Relaxed surfaces of La2Bi4O9 (C2)

Miller indices refer to the conventional cell with roughly a = 18.4 Å, b = 4.1 Å, c = 7.0 Å, beta = 97.9°. A slab's termination, or an adsorbate's site, needn't be the most stable one. Unless it was free, the lattice is the bulk crystal's, which may come from another functional.

A (100) slab with H added as an adsorbate (16 Bi, 1 H, 8 La and 36 O atoms, net moment 1 μB), relaxed in HSE06+D4 with the first 42 atoms held:
61
Lattice="8.0797 0 0 0 13.8435 0 0 0 24.6906" pbc="T T F"
O 0.016 0.012 7.566
O 4.056 0.012 7.566
Bi 2.071 12.893 7.989
Bi 6.111 12.893 7.989
Bi 0.024 2.053 8.092
Bi 4.064 2.053 8.092
Bi 2.034 5.902 8.054
Bi 6.074 5.902 8.054
Bi 0.006 9.209 8.14
Bi 4.046 9.209 8.14
O 0.004 5.016 8.418
O 4.044 5.016 8.418
O 2.06 8.121 8.446
O 6.1 8.121 8.446
O 3.972 11.247 8.506
O 8.012 11.247 8.506
O 2.044 1.286 8.573
O 6.084 1.286 8.573
O 2.023 5.837 10.116
O 6.063 5.837 10.116
O 2.023 12.758 10.116
O 6.063 12.758 10.116
O 0.034 2.202 10.219
O 4.074 2.202 10.219
O 0.034 9.124 10.219
O 4.074 9.124 10.219
La 0.006 4.618 10.982
La 4.046 4.618 10.982
La 0.006 11.539 10.982
La 4.046 11.539 10.982
La 2.026 1.112 11.209
La 6.066 1.112 11.209
La 2.026 8.034 11.209
La 6.066 8.034 11.209
O 2.054 3.528 11.972
O 6.094 3.528 11.972
O 2.054 10.45 11.972
O 6.094 10.45 11.972
O 0.003 6.815 12.075
O 4.043 6.815 12.075
O 0.003 13.737 12.075
O 4.043 13.737 12.075
O 4.158 4.506 13.645
O 8.023 4.525 13.631
O 6.116 8.223 13.635
O 2.15 0.872 13.732
O 5.919 1.001 13.709
O 1.94 8.256 13.68
O 0.02 11.064 13.727
O 4.061 11.525 13.682
Bi 1.992 3.677 14.045
Bi 6.114 10.303 14.024
Bi 1.996 10.36 14.031
Bi 0.015 0.35 14.12
Bi 6.105 3.534 14.071
Bi 4.051 13.68 14.113
Bi 3.992 6.685 14.164
Bi 0.119 6.789 14.152
O 2.046 5.746 14.482
O 6.054 5.62 15.255
H 6.054 5.569 16.213

A (100) slab with H added as an adsorbate (16 Bi, 1 H, 8 La and 36 O atoms), relaxed in r2SCAN with the first 30 atoms held:
61
Lattice="8.0797 0 0 0 13.8435 0 0 0 24.6906" pbc="T T F"
O 0.016 0.012 7.566
O 4.056 0.012 7.566
Bi 2.071 12.893 7.989
Bi 6.111 12.893 7.989
Bi 0.024 2.053 8.092
Bi 4.064 2.053 8.092
Bi 2.034 5.902 8.054
Bi 6.074 5.902 8.054
Bi 0.006 9.209 8.14
Bi 4.046 9.209 8.14
O 0.004 5.016 8.418
O 4.044 5.016 8.418
O 2.06 8.121 8.446
O 6.1 8.121 8.446
O 3.972 11.247 8.506
O 8.012 11.247 8.506
O 2.044 1.286 8.573
O 6.084 1.286 8.573
O 2.023 5.837 10.116
O 6.063 5.837 10.116
O 2.023 12.758 10.116
O 6.063 12.758 10.116
O 0.034 2.202 10.219
O 4.074 2.202 10.219
O 0.034 9.124 10.219
O 4.074 9.124 10.219
La 0.006 4.618 10.982
La 4.046 4.618 10.982
La 0.006 11.539 10.982
La 4.046 11.539 10.982
La 2.048 1.124 11.197
La 6.073 1.125 11.197
La 2.027 8.066 11.229
La 6.093 8.066 11.228
O 4.061 0.069 12.023
O 0.017 6.803 11.991
O 2.081 10.447 11.969
O 6.024 10.447 11.969
O 0.017 13.679 12.04
O 2.216 3.488 12.122
O 5.894 3.495 12.122
O 4.058 6.831 12.178
O 0.016 4.52 13.44
O 1.941 0.809 13.724
O 6.179 0.821 13.724
O 1.67 8.273 13.689
O 6.441 8.271 13.69
O 4.051 11.778 13.66
O 0.01 11.331 13.885
Bi 4.057 0.061 14.11
Bi 0.015 6.837 14.097
Bi 2.161 10.373 14.065
Bi 5.941 10.372 14.064
Bi 0.016 13.63 14.123
Bi 1.849 3.544 14.181
Bi 6.261 3.545 14.181
Bi 4.058 6.919 14.286
O 2.447 5.54 14.42
O 5.671 5.545 14.425
O 4.055 2.816 14.583
H 4.056 2.783 15.548

A (100) slab with H added as an adsorbate (16 Bi, 1 H, 8 La and 36 O atoms), relaxed in r2SCAN with the first 30 atoms held:
61
Lattice="8.0797 0 0 0 13.8435 0 0 0 24.6906" pbc="T T F"
O 0.016 0.012 7.566
O 4.056 0.012 7.566
Bi 2.071 12.893 7.989
Bi 6.111 12.893 7.989
Bi 0.024 2.053 8.092
Bi 4.064 2.053 8.092
Bi 2.034 5.902 8.054
Bi 6.074 5.902 8.054
Bi 0.006 9.209 8.14
Bi 4.046 9.209 8.14
O 0.004 5.016 8.418
O 4.044 5.016 8.418
O 2.06 8.121 8.446
O 6.1 8.121 8.446
O 3.972 11.247 8.506
O 8.012 11.247 8.506
O 2.044 1.286 8.573
O 6.084 1.286 8.573
O 2.023 5.837 10.116
O 6.063 5.837 10.116
O 2.023 12.758 10.116
O 6.063 12.758 10.116
O 0.034 2.202 10.219
O 4.074 2.202 10.219
O 0.034 9.124 10.219
O 4.074 9.124 10.219
La 0.006 4.618 10.982
La 4.046 4.618 10.982
La 0.006 11.539 10.982
La 4.046 11.539 10.982
La 2.068 1.142 11.192
La 6.053 1.139 11.194
La 2.051 8.055 11.24
La 6.067 8.055 11.242
O 2.022 3.506 11.987
O 6.086 3.504 11.987
O 1.958 10.569 11.954
O 6.145 10.567 11.953
O 4.054 13.662 12.04
O 4.057 6.797 12.081
O 0.016 6.883 12.118
O 0.018 13.756 12.267
O 0.014 4.491 13.602
O 4.053 4.463 13.604
O 2.224 0.911 13.738
O 5.888 0.906 13.739
O 2.312 8.382 13.666
O 5.797 8.388 13.672
O 4.052 11.211 13.905
Bi 1.927 10.366 14.041
Bi 6.178 10.373 14.041
Bi 2.061 3.734 14.116
Bi 6.045 3.735 14.116
Bi 4.056 13.651 14.126
Bi 0.02 0.651 14.2
Bi 0.016 6.688 14.233
Bi 4.053 6.813 14.215
O 2.006 5.788 14.619
O 6.102 5.788 14.617
O 0.037 12.541 15.055
H 0.029 12.606 16.016

A (100) slab (16 Bi, 8 La and 36 O atoms), relaxed in r2SCAN with the first 30 atoms held:
60
Lattice="8.0797 0 0 0 13.8435 0 0 0 24.6906" pbc="T T F"
O 0.016 0.012 7.566
O 4.056 0.012 7.566
Bi 2.071 12.893 7.989
Bi 6.111 12.893 7.989
Bi 0.024 2.053 8.092
Bi 4.064 2.053 8.092
Bi 2.034 5.902 8.054
Bi 6.074 5.902 8.054
Bi 0.006 9.209 8.14
Bi 4.046 9.209 8.14
O 0.004 5.016 8.418
O 4.044 5.016 8.418
O 2.06 8.121 8.446
O 6.1 8.121 8.446
O 3.972 11.247 8.506
O 8.012 11.247 8.506
O 2.044 1.286 8.573
O 6.084 1.286 8.573
O 2.023 5.837 10.116
O 6.063 5.837 10.116
O 2.023 12.758 10.116
O 6.063 12.758 10.116
O 0.034 2.202 10.219
O 4.074 2.202 10.219
O 0.034 9.124 10.219
O 4.074 9.124 10.219
La 0.006 4.618 10.982
La 4.046 4.618 10.982
La 0.006 11.539 10.982
La 4.046 11.539 10.982
La 2.05 1.135 11.176
La 6.091 1.139 11.171
La 2.026 8.063 11.243
La 6.078 8.076 11.193
O 6.084 10.448 11.941
O 1.999 10.46 11.941
O 2.108 3.511 12.028
O 6.006 3.538 12.041
O 0.025 13.773 12.013
O 4.063 6.835 12.141
O 8.064 6.838 12.054
O 4.099 13.809 12.117
O 0.044 4.514 13.553
O 8.055 11.509 13.636
O 1.939 0.853 13.718
O 6.271 0.996 13.724
O 2.035 8.288 13.699
O 6.274 8.299 13.688
O 4.055 11.129 13.679
O 4.064 2.572 14.016
Bi 2.066 10.377 14.033
Bi 6.087 10.403 14.035
Bi 4.088 0.425 14.146
Bi 1.986 3.463 14.146
Bi 6.15 3.485 14.136
Bi 7.83 6.638 14.119
Bi 0.033 13.692 14.092
Bi 4.027 6.988 14.246
O 5.808 5.655 14.251
O 2.741 5.379 14.426

A (100) slab (16 Bi, 8 La and 36 O atoms), relaxed in HSE06+D4 with the first 30 atoms held:
60
Lattice="8.0797 0 0 0 13.8435 0 0 0 24.6906" pbc="T T F"
O 0.016 0.012 7.566
O 4.056 0.012 7.566
Bi 2.071 12.893 7.989
Bi 6.111 12.893 7.989
Bi 0.024 2.053 8.092
Bi 4.064 2.053 8.092
Bi 2.034 5.902 8.054
Bi 6.074 5.902 8.054
Bi 0.006 9.209 8.14
Bi 4.046 9.209 8.14
O 0.004 5.016 8.418
O 4.044 5.016 8.418
O 2.06 8.121 8.446
O 6.1 8.121 8.446
O 3.972 11.247 8.506
O 8.012 11.247 8.506
O 2.044 1.286 8.573
O 6.084 1.286 8.573
O 2.023 5.837 10.116
O 6.063 5.837 10.116
O 2.023 12.758 10.116
O 6.063 12.758 10.116
O 0.034 2.202 10.219
O 4.074 2.202 10.219
O 0.034 9.124 10.219
O 4.074 9.124 10.219
La 0.006 4.618 10.982
La 4.046 4.618 10.982
La 0.006 11.539 10.982
La 4.046 11.539 10.982
La 2.05 1.13 11.14
La 6.092 1.133 11.134
La 2.026 8.06 11.208
La 6.079 8.075 11.154
O 6.082 10.446 11.902
O 1.994 10.46 11.902
O 2.103 3.509 11.984
O 6.012 3.539 11.998
O 8.062 6.836 12.013
O 0.026 13.773 11.965
O 4.064 6.832 12.09
O 4.104 13.807 12.076
O 0.045 4.514 13.519
O 2.067 8.291 13.641
O 6.272 8.298 13.625
O 4.053 11.084 13.644
O 8.034 11.527 13.6
O 1.947 0.844 13.66
O 6.275 1.007 13.667
O 4.066 2.579 13.952
Bi 2.072 10.361 13.972
Bi 6.088 10.39 13.975
Bi 0.033 13.703 14.023
Bi 4.089 0.45 14.081
Bi 1.993 3.463 14.079
Bi 6.148 3.483 14.07
Bi 7.797 6.631 14.056
O 5.812 5.651 14.17
Bi 4.026 6.973 14.173
O 2.782 5.35 14.341

A (100) slab with H added as an adsorbate (16 Bi, 1 H, 8 La and 36 O atoms, net moment 1 μB), relaxed in HSE06+D4 with the first 30 atoms held:
61
Lattice="8.0797 0 0 0 13.8435 0 0 0 24.6906" pbc="T T F"
O 0.016 0.012 7.566
O 4.056 0.012 7.566
Bi 2.071 12.893 7.989
Bi 6.111 12.893 7.989
Bi 0.024 2.053 8.092
Bi 4.064 2.053 8.092
Bi 2.034 5.902 8.054
Bi 6.074 5.902 8.054
Bi 0.006 9.209 8.14
Bi 4.046 9.209 8.14
O 0.004 5.016 8.418
O 4.044 5.016 8.418
O 2.06 8.121 8.446
O 6.1 8.121 8.446
O 3.972 11.247 8.506
O 8.012 11.247 8.506
O 2.044 1.286 8.573
O 6.084 1.286 8.573
O 2.023 5.837 10.116
O 6.063 5.837 10.116
O 2.023 12.758 10.116
O 6.063 12.758 10.116
O 0.034 2.202 10.219
O 4.074 2.202 10.219
O 0.034 9.124 10.219
O 4.074 9.124 10.219
La 0.006 4.618 10.982
La 4.046 4.618 10.982
La 0.006 11.539 10.982
La 4.046 11.539 10.982
La 2.041 1.122 11.152
La 6.068 1.12 11.159
La 2.037 8.059 11.184
La 6.1 8.065 11.196
O 0.028 6.801 11.946
O 2.112 10.403 11.914
O 4.044 0.019 11.977
O 6.021 10.46 11.986
O 0.008 13.748 11.957
O 2.196 3.496 12.073
O 5.902 3.501 12.075
O 4.069 6.821 12.137
O 0.006 4.52 13.424
O 6.137 0.804 13.639
O 6.449 8.211 13.633
O 1.68 8.271 13.624
O 0.252 11.527 13.625
O 1.939 0.833 13.664
O 3.944 11.73 13.676
Bi 4.053 0.058 14.037
Bi 0.042 6.853 14.025
Bi 5.727 10.251 14.041
Bi 2.035 10.403 13.984
Bi 0.031 13.67 14.021
Bi 1.848 3.539 14.114
Bi 6.251 3.523 14.117
Bi 4.067 6.872 14.224
O 2.474 5.512 14.337
O 5.609 5.477 14.403
O 4.048 2.792 14.513
H 4.044 2.76 15.474

A (100) slab with H added as an adsorbate (16 Bi, 1 H, 8 La and 36 O atoms), relaxed in HSE06+D4 with the first 30 atoms held:
61
Lattice="8.0797 0 0 0 13.8435 0 0 0 24.6906" pbc="T T F"
O 0.016 0.012 7.566
O 4.056 0.012 7.566
Bi 2.071 12.893 7.989
Bi 6.111 12.893 7.989
Bi 0.024 2.053 8.092
Bi 4.064 2.053 8.092
Bi 2.034 5.902 8.054
Bi 6.074 5.902 8.054
Bi 0.006 9.209 8.14
Bi 4.046 9.209 8.14
O 0.004 5.016 8.418
O 4.044 5.016 8.418
O 2.06 8.121 8.446
O 6.1 8.121 8.446
O 3.972 11.247 8.506
O 8.012 11.247 8.506
O 2.044 1.286 8.573
O 6.084 1.286 8.573
O 2.023 5.837 10.116
O 6.063 5.837 10.116
O 2.023 12.758 10.116
O 6.063 12.758 10.116
O 0.034 2.202 10.219
O 4.074 2.202 10.219
O 0.034 9.124 10.219
O 4.074 9.124 10.219
La 0.006 4.618 10.982
La 4.046 4.618 10.982
La 0.006 11.539 10.982
La 4.046 11.539 10.982
La 2.048 1.119 11.163
La 6.072 1.12 11.164
La 2.027 8.064 11.19
La 6.093 8.066 11.188
O 0.016 6.806 11.949
O 2.084 10.443 11.928
O 6.022 10.446 11.927
O 4.059 0.063 11.973
O 0.017 13.676 11.992
O 2.204 3.493 12.076
O 5.906 3.499 12.076
O 4.057 6.834 12.135
O 0.016 4.522 13.41
O 1.654 8.28 13.634
O 6.459 8.285 13.634
O 4.049 11.785 13.627
O 1.936 0.799 13.665
O 6.18 0.804 13.665
O 0.012 11.328 13.832
Bi 4.055 0.061 14.039
Bi 0.015 6.867 14.03
Bi 2.157 10.366 14.003
Bi 5.951 10.368 14.001
Bi 1.852 3.554 14.118
Bi 6.259 3.555 14.118
Bi 0.016 13.639 14.055
Bi 4.057 6.902 14.224
O 2.47 5.528 14.353
O 5.646 5.532 14.356
O 4.055 2.827 14.508
H 4.055 2.789 15.469

A (100) slab (8 Bi, 4 La and 18 O atoms), relaxed in RPBE with the first 12 atoms held:
30
Lattice="4.1186 0 0 0 14.0946 0 0 0 24.9624" pbc="T T F"
O 2.088 6 11.499
O 2.088 13.048 11.499
O 0.034 2.293 11.62
O 0.034 9.341 11.62
La 0.005 4.766 12.366
La 0.005 11.813 12.366
La 2.064 1.171 12.597
La 2.064 8.218 12.597
O 2.094 3.644 13.342
O 2.094 10.691 13.342
O 0.029 6.984 13.463
O 0.029 14.031 13.463
O 0.019 0.083 8.805
Bi 2.137 13.208 9.33
Bi 2.092 6.047 9.401
Bi 0.031 2.136 9.45
Bi 0.004 9.447 9.506
O 0.023 5.128 9.733
O 2.102 8.312 9.707
O 2.088 1.36 9.936
O 4.039 11.522 9.87
O 0.029 4.577 15.026
O 1.98 8.51 15.092
O 2.082 0.809 15.23
O 0.043 11.72 15.256
Bi 2.09 3.802 15.512
Bi 2.063 10.584 15.457
Bi 0.078 6.823 15.632
Bi 0.032 13.984 15.561
O 2.078 5.854 16.157

A (100) slab with H added as an adsorbate (16 Bi, 1 H, 8 La and 36 O atoms), relaxed in RPBE with the first 42 atoms held:
61
Lattice="8.2372 0 0 0 14.0946 0 0 0 24.9624" pbc="T T F"
O 0.019 0.083 7.555
O 4.138 0.083 7.555
Bi 2.137 13.208 8.08
Bi 6.256 13.208 8.08
Bi 0.031 2.136 8.2
Bi 4.149 2.136 8.2
Bi 2.092 6.047 8.151
Bi 6.21 6.047 8.151
Bi 0.004 9.447 8.256
Bi 4.122 9.447 8.256
O 0.023 5.128 8.483
O 4.142 5.128 8.483
O 2.102 8.312 8.457
O 6.221 8.312 8.457
O 4.039 11.522 8.62
O 8.158 11.522 8.62
O 2.088 1.36 8.686
O 6.207 1.36 8.686
O 2.088 6 10.249
O 6.207 6 10.249
O 2.088 13.048 10.249
O 6.207 13.048 10.249
O 0.034 2.293 10.37
O 4.153 2.293 10.37
O 0.034 9.341 10.37
O 4.153 9.341 10.37
La 0.005 4.766 11.116
La 4.124 4.766 11.116
La 0.005 11.813 11.116
La 4.124 11.813 11.116
La 2.064 1.171 11.347
La 6.183 1.171 11.347
La 2.064 8.218 11.347
La 6.183 8.218 11.347
O 2.094 3.644 12.092
O 6.212 3.644 12.092
O 2.094 10.691 12.092
O 6.212 10.691 12.092
O 0.029 6.984 12.213
O 4.148 6.984 12.213
O 0.029 14.031 12.213
O 4.148 14.031 12.213
O 0.113 4.629 13.78
O 4.08 4.562 13.825
O 2.332 8.387 13.811
O 5.934 8.447 13.848
O 2.113 1.082 13.912
O 6.162 0.853 13.979
O 0.002 12.015 14.089
Bi 2.101 3.633 14.243
Bi 6.171 3.821 14.241
Bi 1.908 10.481 14.225
Bi 6.302 10.602 14.23
O 4.245 11.715 14.197
Bi 0.022 0.054 14.326
Bi 4.16 13.985 14.321
Bi 8.191 6.84 14.393
Bi 4.227 7.033 14.355
O 6.241 5.892 14.848
O 1.946 5.769 15.552
H 1.91 5.674 16.518

A (100) slab (16 Bi, 8 La and 36 O atoms), relaxed in RPBE with the first 42 atoms held:
60
Lattice="8.2372 0 0 0 14.0946 0 0 0 24.9624" pbc="T T F"
O 0.019 0.083 7.555
O 4.138 0.083 7.555
Bi 2.137 13.208 8.08
Bi 6.256 13.208 8.08
Bi 0.031 2.136 8.2
Bi 4.149 2.136 8.2
Bi 2.092 6.047 8.151
Bi 6.21 6.047 8.151
Bi 0.004 9.447 8.256
Bi 4.122 9.447 8.256
O 0.023 5.128 8.483
O 4.142 5.128 8.483
O 2.102 8.312 8.457
O 6.221 8.312 8.457
O 4.039 11.522 8.62
O 8.158 11.522 8.62
O 2.088 1.36 8.686
O 6.207 1.36 8.686
O 2.088 6 10.249
O 6.207 6 10.249
O 2.088 13.048 10.249
O 6.207 13.048 10.249
O 0.034 2.293 10.37
O 4.153 2.293 10.37
O 0.034 9.341 10.37
O 4.153 9.341 10.37
La 0.005 4.766 11.116
La 4.124 4.766 11.116
La 0.005 11.813 11.116
La 4.124 11.813 11.116
La 2.064 1.171 11.347
La 6.183 1.171 11.347
La 2.064 8.218 11.347
La 6.183 8.218 11.347
O 2.094 3.644 12.092
O 6.212 3.644 12.092
O 2.094 10.691 12.092
O 6.212 10.691 12.092
O 0.029 6.984 12.213
O 4.148 6.984 12.213
O 0.029 14.031 12.213
O 4.148 14.031 12.213
O 0.029 4.582 13.774
O 4.148 4.581 13.774
O 1.963 8.511 13.837
O 6.105 8.508 13.84
O 2.083 0.792 13.979
O 6.203 0.796 13.979
O 0.043 11.716 13.996
O 4.161 11.717 13.998
Bi 2.058 10.584 14.205
Bi 6.181 10.584 14.206
Bi 2.09 3.806 14.26
Bi 6.21 3.805 14.262
Bi 0.032 13.978 14.311
Bi 4.151 13.977 14.312
Bi 0.083 6.831 14.381
Bi 4.204 6.825 14.383
O 2.083 5.862 14.9
O 6.197 5.856 14.907

A (100) slab with H added as an adsorbate (16 Bi, 1 H, 8 La and 36 O atoms, net moment 1 μB), relaxed in r2SCAN with the first 42 atoms held:
61
Lattice="8.0814 0 0 0 13.8406 0 0 0 24.6909" pbc="T T F"
O 0.014 0.01 7.567
O 4.055 0.01 7.567
Bi 2.075 12.888 7.989
Bi 6.116 12.888 7.989
Bi 0.023 2.05 8.092
Bi 4.064 2.05 8.092
Bi 2.036 5.898 8.054
Bi 6.076 5.898 8.054
Bi 0.004 9.205 8.14
Bi 4.044 9.205 8.14
O 0.003 5.013 8.419
O 4.044 5.013 8.419
O 2.062 8.118 8.446
O 6.102 8.118 8.446
O 3.96 11.243 8.506
O 8.001 11.243 8.506
O 2.043 1.285 8.573
O 6.084 1.285 8.573
O 2.023 5.834 10.115
O 6.064 5.834 10.115
O 2.023 12.754 10.115
O 6.064 12.754 10.115
O 0.034 2.2 10.219
O 4.075 2.2 10.219
O 0.034 9.12 10.219
O 4.075 9.12 10.219
La 0.006 4.615 10.982
La 4.046 4.615 10.982
La 0.006 11.536 10.982
La 4.046 11.536 10.982
La 2.026 1.111 11.209
La 6.067 1.111 11.209
La 2.026 8.031 11.209
La 6.067 8.031 11.209
O 2.055 3.526 11.972
O 6.095 3.526 11.972
O 2.055 10.447 11.972
O 6.095 10.447 11.972
O 0.003 6.812 12.076
O 4.043 6.812 12.076
O 0.003 13.733 12.076
O 4.043 13.733 12.076
O 4.126 4.616 13.529
O 1.921 0.929 13.715
O 6.176 0.884 13.726
O 2.226 8.287 13.682
O 6.053 8.259 13.692
O 4.082 11.196 13.698
O 0.037 11.512 13.713
Bi 2.12 10.405 14.049
Bi 6.068 10.369 14.05
Bi 4.047 0.262 14.148
Bi 2.279 3.457 14.092
Bi 5.893 3.454 14.096
Bi 3.79 6.703 14.144
Bi 0.016 13.73 14.143
Bi 8.029 6.975 14.213
O 1.786 5.611 14.274
O 0.089 3.234 14.454
O 6.696 5.407 14.506
H 8.049 4.144 14.793

A (100) slab with H2O added as an adsorbate (16 Bi, 2 H, 8 La and 37 O atoms), relaxed in r2SCAN with the first 18 atoms held:
63
Lattice="8.0814 0 0 0 13.8406 0 0 0 24.6909" pbc="T T F"
O 0.014 0.012 7.558
O 4.055 0.012 7.561
Bi 2.074 12.889 7.988
Bi 6.114 12.89 7.988
Bi 0.024 2.05 8.092
Bi 4.064 2.051 8.092
Bi 2.036 5.899 8.054
Bi 6.077 5.899 8.054
Bi 0.004 9.206 8.14
Bi 4.045 9.205 8.14
O 0.002 5.011 8.417
O 4.043 5.012 8.417
O 2.063 8.118 8.446
O 6.104 8.119 8.446
O 3.96 11.243 8.507
O 8.001 11.244 8.507
O 2.044 1.284 8.574
O 6.084 1.285 8.573
O 2.025 5.809 10.144
O 6.067 5.813 10.144
O 2.031 12.772 10.086
O 6.07 12.771 10.086
O 0.017 2.299 10.197
O 4.058 2.298 10.197
O 0.032 9.066 10.225
O 4.078 9.066 10.225
La 0.021 11.552 10.946
La 4.055 11.553 10.944
La 0.013 4.615 11.043
La 4.046 4.615 11.044
La 2.035 1.179 11.169
La 6.076 1.172 11.165
La 2.039 8.045 11.241
La 6.077 8.042 11.247
O 2.052 10.523 11.949
O 6.094 10.524 11.95
O 0.014 13.799 11.999
O 4.053 13.798 12
O 2.032 3.498 12.063
O 6.072 3.5 12.055
O 0.008 6.824 12.143
O 4.053 6.82 12.137
O 2.036 0.774 13.729
O 6.073 0.777 13.725
O 0.029 4.466 13.687
O 4.034 4.467 13.692
O 1.971 8.359 13.662
O 5.962 8.386 13.7
O 0.041 11.507 13.712
O 4.075 11.505 13.712
Bi 2.03 10.401 14.036
Bi 6.062 10.438 14.033
Bi 0.022 13.725 14.068
Bi 4.061 13.728 14.069
Bi 2.035 3.687 14.192
Bi 6.072 3.693 14.16
Bi 0.033 6.715 14.258
Bi 4.106 6.733 14.251
O 6.075 5.757 14.626
O 2.015 5.732 14.828
H 2.078 6.696 16.28
O 2.113 7.447 16.919
H 2.102 7.04 17.788

A (100) slab with H2O added as an adsorbate (16 Bi, 2 H, 8 La and 37 O atoms), relaxed in r2SCAN with the first 18 atoms held:
63
Lattice="8.0814 0 0 0 13.8406 0 0 0 24.6909" pbc="T T F"
O 0.014 0.012 7.558
O 4.055 0.012 7.561
Bi 2.074 12.889 7.988
Bi 6.114 12.89 7.988
Bi 0.024 2.05 8.092
Bi 4.064 2.051 8.092
Bi 2.036 5.899 8.054
Bi 6.077 5.899 8.054
Bi 0.004 9.206 8.14
Bi 4.045 9.205 8.14
O 0.002 5.011 8.417
O 4.043 5.012 8.417
O 2.063 8.118 8.446
O 6.104 8.119 8.446
O 3.96 11.243 8.507
O 8.001 11.244 8.507
O 2.044 1.284 8.574
O 6.084 1.285 8.573
O 2.023 5.816 10.143
O 6.068 5.839 10.146
O 2.045 12.749 10.093
O 6.057 12.749 10.096
O 0.01 2.334 10.182
O 4.063 2.328 10.181
O 0.013 9.053 10.223
O 4.098 9.066 10.233
La 0.007 4.623 11.031
La 4.049 4.617 11.031
La 0.035 11.554 10.954
La 4.045 11.557 11.009
La 2.033 1.187 11.132
La 6.075 1.183 11.153
La 6.075 8.049 11.243
La 2.045 8.059 11.24
O 0.012 0.004 11.953
O 4.045 0.037 11.972
O 2.03 3.503 12.028
O 6.07 3.519 12.048
O 2.036 10.442 11.977
O 6.128 10.452 12.032
O 4.059 6.816 12.161
O 8.077 6.854 12.167
O 0.105 11.625 13.577
O 6.102 0.804 13.696
O 2.002 0.889 13.659
O 0.042 4.435 13.661
O 4.015 4.412 13.684
O 2.012 8.241 13.693
O 4.133 11.707 13.69
O 5.736 8.552 13.905
Bi 0.053 13.797 14.033
Bi 2.024 3.565 14.143
Bi 1.909 10.31 14.12
Bi 6.155 10.704 14.115
Bi 4.068 13.821 14.053
Bi 6.077 3.729 14.155
Bi 0.177 6.642 14.265
Bi 3.962 6.63 14.268
O 6.068 5.81 14.563
H 6.171 8.163 14.673
O 2.019 5.629 14.783
O 8.08 9.669 15.357
H 0.132 9.013 16.048

A (100) slab with NH3 added as an adsorbate (16 Bi, 3 H, 8 La, 1 N and 36 O atoms), relaxed in r2SCAN with the first 18 atoms held:
64
Lattice="8.0814 0 0 0 13.8406 0 0 0 24.6909" pbc="T T F"
O 0.014 0.012 7.558
O 4.055 0.012 7.561
Bi 2.074 12.889 7.988
Bi 6.114 12.89 7.988
Bi 0.024 2.05 8.092
Bi 4.064 2.051 8.092
Bi 2.036 5.899 8.054
Bi 6.077 5.899 8.054
Bi 0.004 9.206 8.14
Bi 4.045 9.205 8.14
O 0.002 5.011 8.417
O 4.043 5.012 8.417
O 2.063 8.118 8.446
O 6.104 8.119 8.446
O 3.96 11.243 8.507
O 8.001 11.244 8.507
O 2.044 1.284 8.574
O 6.084 1.285 8.573
O 2.014 5.806 10.144
O 6.085 5.807 10.143
O 2.033 12.795 10.091
O 6.063 12.795 10.09
O 0.02 2.304 10.18
O 4.06 2.281 10.216
O 0.035 9.029 10.214
O 4.075 9.065 10.214
La 0.013 11.473 10.919
La 4.054 11.592 10.943
La 0.014 4.641 11.043
La 4.056 4.61 11.06
La 1.99 1.153 11.217
La 6.118 1.155 11.221
La 2.058 8.036 11.22
La 6.071 8.036 11.22
O 2.085 10.496 11.929
O 6.031 10.496 11.929
O 4.051 0.047 12.065
O 0.009 13.5 12.068
O 2.105 3.61 12.16
O 6.016 3.612 12.163
O 4.061 6.845 12.157
O 0.019 6.863 12.153
N 0.02 2.121 13.022
H 0.026 3.12 13.173
H 0.84 1.72 13.494
H 7.273 1.728 13.485
O 4.058 11.538 13.642
O 2.088 8.358 13.67
O 6.02 8.357 13.669
O 0.016 11.124 13.664
O 1.965 0.452 13.831
O 6.134 0.473 13.819
O 4.062 4.631 13.788
O 0.023 4.658 13.794
Bi 2.081 10.385 14.014
Bi 6.034 10.383 14.013
Bi 0.005 13.332 14.142
Bi 4.053 13.653 14.141
Bi 2.103 3.883 14.292
Bi 6.02 3.884 14.294
Bi 0.02 6.821 14.28
Bi 4.063 6.87 14.282
O 2.048 5.886 14.841
O 6.076 5.891 14.838

A (100) slab with NH3 added as an adsorbate (16 Bi, 3 H, 8 La, 1 N and 36 O atoms), relaxed in r2SCAN with the first 18 atoms held:
64
Lattice="8.0814 0 0 0 13.8406 0 0 0 24.6909" pbc="T T F"
O 0.014 0.012 7.558
O 4.055 0.012 7.561
Bi 2.074 12.889 7.988
Bi 6.114 12.89 7.988
Bi 0.024 2.05 8.092
Bi 4.064 2.051 8.092
Bi 2.036 5.899 8.054
Bi 6.077 5.899 8.054
Bi 0.004 9.206 8.14
Bi 4.045 9.205 8.14
O 0.002 5.011 8.417
O 4.043 5.012 8.417
O 2.063 8.118 8.446
O 6.104 8.119 8.446
O 3.96 11.243 8.507
O 8.001 11.244 8.507
O 2.044 1.284 8.574
O 6.084 1.285 8.573
O 2.028 5.816 10.146
O 6.065 5.816 10.146
O 2.032 12.771 10.086
O 6.07 12.771 10.085
O 0.018 2.301 10.195
O 4.059 2.306 10.194
O 0.034 9.063 10.227
O 4.074 9.061 10.226
La 0.016 11.55 10.938
La 0.01 4.614 11.036
La 4.051 4.616 11.039
La 4.055 11.554 10.95
La 2.035 1.176 11.163
La 6.078 1.176 11.162
La 6.08 8.05 11.257
La 2.04 8.051 11.256
O 2.053 10.516 11.945
O 6.081 10.516 11.944
O 0.013 13.796 11.99
O 4.056 13.818 11.994
O 2.034 3.497 12.051
O 6.072 3.497 12.05
O 0.012 6.82 12.142
O 4.054 6.832 12.161
O 2.023 0.77 13.719
O 6.091 0.773 13.721
O 0.012 4.453 13.679
O 4.053 4.454 13.684
O 1.95 8.386 13.712
O 6.068 8.384 13.714
O 0.025 11.495 13.668
O 4.078 11.545 13.703
Bi 2.007 10.436 14.037
Bi 6.092 10.438 14.034
Bi 0.021 13.721 14.059
Bi 4.062 13.734 14.063
Bi 2.032 3.685 14.166
Bi 6.077 3.683 14.165
Bi 0.031 6.708 14.245
Bi 4.075 6.694 14.265
O 2.037 5.744 14.675
O 6.067 5.739 14.682
H 0.926 8.661 16.716
N 0.153 9.316 16.673
H 7.391 8.759 16.753
H 0.206 9.89 17.507
